Relaxed crystal structures

Mo3B (P-31m), relaxed in r2SCAN:
{"group": "P-31m", "cell": {"a": 5.235, "c": 4.66}, "sites": [["Mo", "6k", 0.3389, 0, 0.2762], ["B", "2c", "1/3", "2/3", 0]]}

Mo3B (P42/n), relaxed in r2SCAN:
{"group": "P4_2/n", "origin": 2, "cell": {"a": 9.458, "c": 4.688}, "sites": [["Mo", "8g", 0.1616, 0.6517, 0.7314], ["Mo", "8g", 0.107, 0.2573, 0.5099], ["Mo", "8g", 0.0562, 0.5416, 0.2415], ["B", "8g", 0.0435, 0.2683, 0.0169]]}

Mo3B (I-4m2), relaxed in r2SCAN:
{"group": "I-4m2", "cell": {"a": 3.136, "c": 210.834}, "sites": [["Mo", "4f", 0, 0.5, 0.0043], ["Mo", "4e", 0, 0, 0.0158], ["Mo", "4e", 0.5, 0.5, 0.0243], ["Mo", "4f", 0, 0.5, 0.0358], ["Mo", "4f", 0.5, 0, 0.0443], ["Mo", "4e", 0.5, 0.5, 0.0558], ["Mo", "4e", 0, 0, 0.0643], ["Mo", "4f", 0.5, 0, 0.0758], ["Mo", "4f", 0, 0.5, 0.0843], ["Mo", "4e", 0, 0, 0.096], ["Mo", "4e", 0.5, 0.5, 0.1042], ["Mo", "4e", 0, 0, 0.1114], ["Mo", "4e", 0.5, 0.5, 0.1189], ["Mo", "4e", 0, 0, 0.1263], ["Mo", "4e", 0.5, 0.5, 0.1339], ["Mo", "4e", 0, 0, 0.1414], ["Mo", "4e", 0.5, 0.5, 0.1489], ["Mo", "4e", 0, 0, 0.1563], ["Mo", "4e", 0.5, 0.5, 0.1638], ["Mo", "4e", 0, 0, 0.1713], ["Mo", "4e", 0.5, 0.5, 0.1788], ["Mo", "4e", 0, 0, 0.1863], ["Mo", "4e", 0.5, 0.5, 0.1938], ["Mo", "4e", 0, 0, 0.2013], ["Mo", "4e", 0.5, 0.5, 0.2088], ["Mo", "4e", 0, 0, 0.2163], ["Mo", "4e", 0.5, 0.5, 0.2238], ["Mo", "4e", 0, 0, 0.2313], ["Mo", "4e", 0.5, 0.5, 0.2388], ["Mo", "4e", 0, 0, 0.2463], ["B", "4f", 0.5, 0, 0.0076], ["B", "4e", 0.5, 0.5, 0.0124], ["B", "4e", 0, 0, 0.0276], ["B", "4f", 0.5, 0, 0.0325], ["B", "4f", 0, 0.5, 0.0476], ["B", "4e", 0, 0, 0.0525], ["B", "4e", 0.5, 0.5, 0.0676], ["B", "4f", 0, 0.5, 0.0725], ["B", "4f", 0.5, 0, 0.0877], ["B", "4e", 0.5, 0.5, 0.0925]]}

Mo3B (Pnma), relaxed in r2SCAN:
{"group": "Pnma", "cell": {"a": 5.855, "b": 7.314, "c": 4.912}, "sites": [["Mo", "4c", 0.0199, 0.25, 0.8665], ["Mo", "8d", 0.1747, 0.0533, 0.3424], ["B", "4c", 0.8788, 0.25, 0.4285]]}

Mo3B (P2/m), relaxed in r2SCAN:
{"group": "P2/m", "cell": {"a": 21.53, "b": 3.155, "c": 15.302, "beta": 88.3}, "sites": [["Mo", "1a", 0, 0, 0], ["Mo", "1h", 0.5, 0.5, 0.5], ["Mo", "2m", 0.1453, 0, 0.0148], ["Mo", "2m", 0.2906, 0, 0.0298], ["Mo", "2m", 0.4392, 0, 0.0451], ["Mo", "2m", 0.5459, 0, 0.158], ["Mo", "2m", 0.6946, 0, 0.176], ["Mo", "2m", 0.8398, 0, 0.1907], ["Mo", "2m", 0.9851, 0, 0.2053], ["Mo", "2m", 0.1303, 0, 0.2201], ["Mo", "2m", 0.2758, 0, 0.235], ["Mo", "2m", 0.4259, 0, 0.2503], ["Mo", "2m", 0.536, 0, 0.3613], ["Mo", "2m", 0.6796, 0, 0.3882], ["Mo", "2m", 0.8252, 0, 0.4009], ["Mo", "2m", 0.9699, 0, 0.4155], ["Mo", "2m", 0.1142, 0, 0.4306], ["Mo", "2m", 0.2584, 0, 0.4456], ["Mo", "2m", 0.4026, 0, 0.4535], ["Mo", "2n", 0.6328, 0.5, 0.0653], ["Mo", "2n", 0.7748, 0.5, 0.0808], ["Mo", "2n", 0.9199, 0.5, 0.0954], ["Mo", "2n", 0.0651, 0.5, 0.1103], ["Mo", "2n", 0.2103, 0.5, 0.125], ["Mo", "2n", 0.3529, 0.5, 0.1403], ["Mo", "2n", 0.6182, 0.5, 0.2674], ["Mo", "2n", 0.7598, 0.5, 0.2822], ["Mo", "2n", 0.905, 0.5, 0.2962], ["Mo", "2n", 0.0505, 0.5, 0.311], ["Mo", "2n", 0.1955, 0.5, 0.326], ["Mo", "2n", 0.3381, 0.5, 0.3406], ["B", "2n", 0.6024, 0.5, 0.4293], ["B", "2n", 0.7492, 0.5, 0.4417], ["B", "2n", 0.894, 0.5, 0.4565], ["B", "2n", 0.0385, 0.5, 0.4714], ["B", "2n", 0.183, 0.5, 0.4862], ["B", "2n", 0.3283, 0.5, 0.5005], ["B", "2n", 0.4952, 0.5, 0.7419], ["B", "2n", 0.4807, 0.5, 0.9469], ["B", "2n", 0.466, 0.5, 0.1507], ["B", "2n", 0.4528, 0.5, 0.3577]]}

MoB (Cmcm), no spin, relaxed in r2SCAN:
{"group": "Cmcm", "cell": {"a": 3.147, "b": 8.493, "c": 3.083}, "sites": [["Mo", "4c", 0, 0.1444, 0.25], ["B", "4c", 0, 0.4402, 0.25]]}

Mo3B (P-4m2), relaxed in r2SCAN:
{"group": "P-4m2", "cell": {"a": 3.137, "c": 42.169}, "sites": [["Mo", "2e", 0, 0, 0.0787], ["Mo", "2f", 0.5, 0.5, 0.1215], ["Mo", "2g", 0, 0.5, 0.021], ["Mo", "2g", 0, 0.5, 0.2204], ["Mo", "2g", 0, 0.5, 0.2939], ["Mo", "2g", 0, 0.5, 0.369], ["Mo", "2g", 0, 0.5, 0.4439], ["Mo", "2g", 0, 0.5, 0.5188], ["Mo", "2g", 0, 0.5, 0.5936], ["Mo", "2g", 0, 0.5, 0.6687], ["Mo", "2g", 0, 0.5, 0.7436], ["Mo", "2g", 0, 0.5, 0.8203], ["B", "2e", 0, 0, 0.1381], ["B", "2f", 0.5, 0.5, 0.0622], ["B", "2g", 0, 0.5, 0.162], ["B", "2g", 0, 0.5, 0.962]]}
